Relaxed structures from a DFT study of S on Pt's site at the coherent twin boundary on (111) in Pt (Fm-3m)

They can include metastable forms and reference structures, such as a clean host or a free molecule. Learned potentials proposed many of the starting structures, and made any amorphous part.

A guest at one site (Pt191S), relaxed in r2SCAN:
192
Lattice="8.3613 -4.8274 0 0 9.6548 0 0 0 36.4897" pbc="T T T"
S 2.787 0.89 1.971
Pt 8.34 -3.204 2.243
Pt 7.013 -0.802 2.248
Pt 5.595 1.623 2.243
Pt 1.424 3.977 2.244
Pt 4.15 3.977 2.244
Pt 6.922 4.026 2.248
Pt 2.787 6.423 2.239
Pt 0.027 6.451 2.246
Pt 5.547 6.451 2.246
Pt 4.257 -0.81 2.282
Pt 1.316 8.845 2.282
Pt 5.597 -1.621 4.547
Pt 1.396 0.804 4.537
Pt 4.178 0.804 4.537
Pt 6.966 0.802 4.517
Pt 0.024 3.211 4.512
Pt 2.787 3.182 4.479
Pt 5.549 3.211 4.512
Pt 8.338 3.206 4.547
Pt 1.4 5.61 4.511
Pt 4.174 5.61 4.511
Pt 6.97 5.629 4.517
Pt 2.787 8.025 4.535
Pt 6.987 -2.428 6.798
Pt 2.787 -0.016 6.797
Pt 5.585 -0.021 6.811
Pt 1.403 2.409 6.778
Pt 4.171 2.409 6.778
Pt 6.948 2.399 6.798
Pt 0.002 4.822 6.788
Pt 2.787 4.836 6.794
Pt 5.572 4.822 6.788
Pt 8.35 4.806 6.811
Pt 1.386 7.231 6.799
Pt 4.188 7.231 6.799
Pt 4.18 -0.806 9.102
Pt 6.971 -0.812 9.101
Pt 0.001 1.602 9.093
Pt 2.787 1.607 9.087
Pt 5.573 1.602 9.093
Pt 1.395 4.017 9.084
Pt 4.179 4.017 9.084
Pt 6.964 4.015 9.101
Pt 0.001 6.432 9.096
Pt 2.787 6.436 9.101
Pt 5.573 6.432 9.096
Pt 1.394 8.849 9.102
Pt 6.967 -2.419 11.395
Pt 2.787 -0.002 11.396
Pt 5.575 -0.003 11.397
Pt 1.393 2.41 11.389
Pt 4.181 2.41 11.389
Pt 6.969 2.409 11.395
Pt 0.002 4.822 11.392
Pt 2.787 4.82 11.39
Pt 5.572 4.822 11.392
Pt 8.36 4.824 11.397
Pt 1.394 7.237 11.397
Pt 4.18 7.237 11.397
Pt 5.573 -1.612 13.664
Pt 1.394 0.802 13.663
Pt 4.18 0.802 13.663
Pt 6.968 0.802 13.663
Pt 0 3.215 13.661
Pt 2.787 3.214 13.659
Pt 5.574 3.215 13.661
Pt 1.393 5.627 13.661
Pt 4.181 5.627 13.661
Pt 6.967 5.629 13.663
Pt 0.001 8.042 13.664
Pt 2.787 8.042 13.666
Pt 4.18 -0.806 15.936
Pt 6.968 -0.806 15.935
Pt 0 1.607 15.935
Pt 2.787 1.608 15.934
Pt 5.574 1.607 15.935
Pt 1.393 4.021 15.933
Pt 4.18 4.021 15.933
Pt 6.967 4.021 15.935
Pt 0 6.434 15.935
Pt 2.787 6.434 15.935
Pt 5.574 6.434 15.935
Pt 1.393 8.849 15.936
Pt 4.181 -2.414 18.21
Pt 6.967 -2.415 18.209
Pt 0 -0.001 18.209
Pt 2.787 0 18.209
Pt 5.574 -0.001 18.209
Pt 1.393 2.413 18.208
Pt 4.181 2.413 18.208
Pt 6.968 2.413 18.209
Pt 0 4.827 18.208
Pt 2.787 4.827 18.208
Pt 5.574 4.827 18.208
Pt 1.393 7.241 18.21
Pt 6.968 -4.022 20.482
Pt 2.787 -1.608 20.484
Pt 5.574 -1.608 20.483
Pt 1.393 0.806 20.483
Pt 4.181 0.806 20.483
Pt 6.968 0.806 20.482
Pt 0 3.219 20.483
Pt 2.787 3.22 20.482
Pt 5.574 3.219 20.483
Pt 1.393 5.633 20.482
Pt 4.18 5.633 20.482
Pt 0 8.047 20.483
Pt 5.574 -3.216 22.755
Pt 1.393 -0.802 22.756
Pt 4.18 -0.802 22.756
Pt 6.968 -0.802 22.755
Pt 0 1.611 22.755
Pt 2.787 1.612 22.755
Pt 5.574 1.611 22.755
Pt 1.393 4.025 22.754
Pt 4.18 4.025 22.754
Pt 6.968 4.025 22.755
Pt 0 6.439 22.755
Pt 2.787 6.439 22.755
Pt 4.181 -2.41 25.025
Pt 6.968 -2.41 25.023
Pt 0 0.004 25.024
Pt 2.787 0.003 25.026
Pt 5.574 0.004 25.024
Pt 1.394 2.417 25.024
Pt 4.18 2.417 25.024
Pt 6.968 2.417 25.023
Pt 0 4.831 25.023
Pt 2.787 4.831 25.023
Pt 5.574 4.831 25.023
Pt 1.393 7.245 25.025
Pt 6.967 -4.017 27.322
Pt 2.787 -1.607 27.325
Pt 5.574 -1.605 27.324
Pt 1.392 0.807 27.324
Pt 4.182 0.807 27.324
Pt 6.968 0.81 27.322
Pt -0.001 3.223 27.322
Pt 2.787 3.221 27.322
Pt 5.575 3.223 27.322
Pt 1.393 5.636 27.322
Pt 4.181 5.636 27.322
Pt 0 8.05 27.324
Pt 4.179 -2.406 29.624
Pt 6.966 -2.403 29.622
Pt 0.001 0.011 29.623
Pt 2.787 0.011 29.621
Pt 5.573 0.011 29.623
Pt 1.393 2.426 29.621
Pt 4.181 2.426 29.621
Pt 6.97 2.425 29.622
Pt 0 4.838 29.623
Pt 2.787 4.832 29.619
Pt 5.574 4.838 29.623
Pt 1.395 7.249 29.624
Pt 5.568 -3.2 31.896
Pt 8.354 -3.194 31.884
Pt 1.4 -0.789 31.892
Pt 4.174 -0.789 31.892
Pt 6.957 -0.781 31.889
Pt 2.787 1.632 31.887
Pt 5.581 1.633 31.884
Pt 1.391 4.038 31.897
Pt 4.183 4.038 31.897
Pt 6.978 4.047 31.889
Pt 2.787 6.44 31.889
Pt 0.005 6.455 31.896
Pt 1.373 0.845 34.143
Pt 4.201 0.845 34.143
Pt 6.951 -3.995 34.169
Pt 2.787 -1.584 34.167
Pt 5.564 -1.581 34.172
Pt 8.341 -1.581 34.158
Pt 6.984 0.833 34.169
Pt 2.787 3.237 34.183
Pt 5.594 3.246 34.158
Pt 1.401 5.648 34.174
Pt 4.173 5.648 34.174
Pt 0.01 8.074 34.172
Pt 8.334 -4.802 36.444
Pt 4.176 -2.396 36.449
Pt 2.787 0.046 36.359
Pt 5.601 0.025 36.444
Pt 1.398 7.259 36.449
Pt 6.955 -2.397 36.452
Pt 1.378 2.441 36.457
Pt 4.196 2.441 36.457
Pt 6.98 2.43 36.452
Pt 0.02 4.837 36.463
Pt 2.787 4.829 36.469
Pt 5.554 4.837 36.463

A guest at one site (Pt191S), relaxed in r2SCAN:
192
Lattice="8.3613 -4.8274 0 0 9.6548 0 0 0 36.4897" pbc="T T T"
Pt 5.592 1.606 2.235
Pt 6.984 4.028 2.216
Pt 2.773 6.433 2.235
Pt 0.002 6.455 2.233
Pt 1.381 8.855 2.216
Pt 4.184 -0.821 2.253
Pt 6.974 -0.813 2.26
Pt 0.002 1.588 2.278
Pt 2.794 1.584 2.251
Pt 1.391 4.014 2.26
Pt 4.181 4.006 2.253
Pt 5.571 6.412 2.251
Pt 5.582 -1.625 4.523
Pt 1.401 0.79 4.515
Pt 4.192 0.787 4.522
Pt 6.972 0.808 4.518
Pt 0.002 3.227 4.543
Pt 2.783 3.203 4.523
Pt 5.562 3.201 4.529
Pt 1.393 5.635 4.518
Pt 4.173 5.614 4.522
Pt 6.963 5.617 4.515
Pt 0.002 8.049 4.498
Pt 2.803 8.029 4.529
Pt 6.972 -2.42 6.794
Pt 2.789 -0.007 6.79
Pt 5.579 -0.005 6.794
Pt 1.393 2.408 6.794
Pt 4.177 2.405 6.797
Pt 6.97 2.414 6.785
Pt 0.002 4.831 6.799
Pt 2.786 4.822 6.794
Pt 5.576 4.821 6.79
Pt 1.395 7.241 6.785
Pt 4.188 7.232 6.797
Pt 0.002 9.651 6.783
Pt 5.572 -3.213 9.09
Pt 1.394 -0.803 9.087
Pt 4.18 -0.8 9.093
Pt 6.968 -0.804 9.095
Pt 0.002 1.611 9.091
Pt 2.793 1.614 9.09
Pt 5.578 1.611 9.093
Pt 1.397 4.024 9.095
Pt 4.185 4.027 9.093
Pt 6.97 4.024 9.087
Pt 0.002 6.434 9.087
Pt 2.787 6.438 9.093
Pt 4.181 -2.412 11.392
Pt 6.969 -2.414 11.391
Pt 0.002 0 11.388
Pt 2.788 0.001 11.389
Pt 5.575 0.001 11.393
Pt 1.396 2.413 11.391
Pt 4.184 2.415 11.392
Pt 6.971 2.414 11.389
Pt 0.002 4.827 11.392
Pt 2.789 4.828 11.393
Pt 5.577 4.829 11.389
Pt 1.394 7.242 11.389
Pt 6.97 -4.023 13.659
Pt 2.789 -1.609 13.66
Pt 5.576 -1.609 13.661
Pt 1.395 0.804 13.659
Pt 4.182 0.804 13.661
Pt 6.969 0.805 13.661
Pt 0.002 3.219 13.661
Pt 2.788 3.218 13.661
Pt 5.576 3.218 13.66
Pt 1.396 5.633 13.661
Pt 4.183 5.632 13.661
Pt 0.002 8.046 13.658
Pt 5.576 -3.218 15.933
Pt 1.395 -0.804 15.932
Pt 4.182 -0.804 15.933
Pt 6.97 -0.804 15.934
Pt 0.002 1.609 15.932
Pt 2.789 1.609 15.933
Pt 5.576 1.609 15.933
Pt 1.395 4.023 15.934
Pt 4.182 4.023 15.933
Pt 6.97 4.023 15.932
Pt 0.002 6.437 15.932
Pt 2.789 6.437 15.933
Pt 4.183 -2.413 18.208
Pt 6.97 -2.413 18.208
Pt 0.002 0.001 18.206
Pt 2.789 0 18.207
Pt 5.576 0 18.208
Pt 1.395 2.414 18.208
Pt 4.182 2.414 18.208
Pt 6.97 2.414 18.207
Pt 0.002 4.828 18.208
Pt 2.789 4.828 18.208
Pt 5.576 4.828 18.207
Pt 1.395 7.242 18.207
Pt 6.97 -4.022 20.482
Pt 2.789 -1.608 20.481
Pt 5.576 -1.608 20.483
Pt 1.395 0.805 20.482
Pt 4.182 0.805 20.482
Pt 6.969 0.806 20.482
Pt 0.002 3.219 20.482
Pt 2.789 3.219 20.483
Pt 5.576 3.219 20.481
Pt 1.395 5.633 20.482
Pt 4.183 5.633 20.482
Pt 0.002 8.046 20.48
Pt 5.577 -3.218 22.755
Pt 1.395 -0.804 22.753
Pt 4.182 -0.804 22.755
Pt 6.969 -0.803 22.755
Pt 0.002 1.61 22.755
Pt 2.788 1.609 22.755
Pt 5.575 1.61 22.754
Pt 1.396 4.024 22.755
Pt 4.182 4.024 22.755
Pt 6.97 4.024 22.753
Pt 0.002 6.438 22.755
Pt 2.79 6.437 22.754
Pt 4.184 -2.413 25.024
Pt 6.97 -2.411 25.025
Pt 0.002 0.002 25.023
Pt 2.789 0.002 25.024
Pt 5.575 0.002 25.025
Pt 1.395 2.417 25.025
Pt 4.181 2.415 25.024
Pt 6.969 2.416 25.022
Pt 0.002 4.83 25.023
Pt 2.79 4.829 25.025
Pt 5.576 4.829 25.024
Pt 1.396 7.243 25.022
Pt 6.969 -4.019 27.324
Pt 2.783 -1.602 27.32
Pt 5.573 -1.606 27.325
Pt 1.396 0.809 27.324
Pt 4.185 0.81 27.327
Pt 6.97 0.808 27.321
Pt 0.002 3.221 27.323
Pt 2.792 3.222 27.325
Pt 5.582 3.225 27.32
Pt 1.395 5.635 27.321
Pt 4.18 5.637 27.327
Pt 0.002 8.05 27.321
Pt 4.174 -2.409 29.621
Pt 6.962 -2.419 29.621
Pt 2.788 0.004 29.631
Pt 5.573 -0.002 29.625
Pt 1.403 2.408 29.621
Pt 4.191 2.418 29.621
Pt 6.969 2.408 29.622
Pt 0.002 4.813 29.614
Pt 2.792 4.826 29.625
Pt 5.577 4.831 29.631
Pt 1.395 7.235 29.622
Pt 0.002 9.647 29.624
Pt 5.581 -3.223 31.907
Pt 4.173 -0.812 31.901
Pt 6.96 -0.803 31.888
Pt 0.002 1.612 31.877
Pt 2.784 1.604 31.907
Pt 5.565 1.603 31.9
Pt 1.405 4.025 31.888
Pt 4.192 4.015 31.901
Pt 6.973 4.006 31.899
Pt 0.002 6.417 31.878
Pt 2.8 6.43 31.9
Pt 1.392 8.833 31.899
Pt 0.002 3.277 34.143
Pt 5.565 -1.6 34.173
Pt 1.407 0.806 34.163
Pt 4.183 0.795 34.187
Pt 6.965 0.822 34.178
Pt 2.8 3.227 34.173
Pt 5.583 3.207 34.193
Pt 1.4 5.649 34.178
Pt 4.182 5.622 34.187
Pt 6.958 5.634 34.163
Pt 0.002 8.022 34.184
Pt 2.782 8.035 34.193
S 0.002 0.606 36.022
Pt 6.958 -2.405 36.469
Pt 2.818 -0.024 36.477
Pt 5.604 -0.018 36.462
Pt 1.407 2.422 36.469
Pt 4.194 2.402 36.463
Pt 6.989 2.454 36.461
Pt 2.761 4.809 36.462
Pt 5.547 4.803 36.477
Pt 0.002 4.864 36.464
Pt 4.171 7.229 36.463
Pt 1.376 7.282 36.461
